Relaxed crystal structures

RbPt4Ge4 (I4/m), relaxed in r2SCAN:
{"group": "I4/m", "cell": {"a": 8.73, "c": 4.751}, "sites": [["Rb", "2a", 0, 0, 0], ["Pt", "8h", 0.1819, 0.3335, 0], ["Ge", "8h", 0.1233, 0.6145, 0]]}

KPt4Si4 (I422), relaxed in r2SCAN:
{"group": "I422", "cell": {"a": 8.404, "c": 4.614}, "sites": [["K", "2a", 0, 0, 0], ["Pt", "8j", 0.1743, 0.6743, 0.25], ["Si", "8j", 0.3861, 0.8861, 0.25]]}

RbPt4Ga4 (I4/m), relaxed in r2SCAN:
{"group": "I4/m", "cell": {"a": 8.861, "c": 4.616}, "sites": [["Rb", "2a", 0, 0, 0], ["Pt", "8h", 0.1862, 0.3264, 0], ["Ga", "8h", 0.1184, 0.6054, 0]]}

Ni4Pt4Ga (I4/mmm), relaxed in r2SCAN:
{"group": "I4/mmm", "cell": {"a": 7.847, "c": 3.824}, "sites": [["Ni", "8h", 0.3368, 0.3368, 0], ["Pt", "8i", 0.3198, 0, 0], ["Ga", "2a", 0, 0, 0]]}

Pd4Pt4Cd (I4/mmm), relaxed in r2SCAN:
{"group": "I4/mmm", "cell": {"a": 8.492, "c": 3.853}, "sites": [["Pd", "8h", 0.3321, 0.3321, 0], ["Pt", "8i", 0.3355, 0, 0], ["Cd", "2a", 0, 0, 0]]}

La5Pt4 (C2/m), relaxed in r2SCAN:
{"group": "C2/m", "cell": {"a": 14.057, "b": 4.278, "c": 10.413, "beta": 119.81}, "sites": [["La", "2a", 0, 0, 0], ["La", "4i", 0.2039, 0, 0.8097], ["La", "4i", 0.3907, 0, 0.6062], ["Pt", "4i", 0.2056, 0, 0.3025], ["Pt", "4i", 0.4031, 0, 0.1079]]}
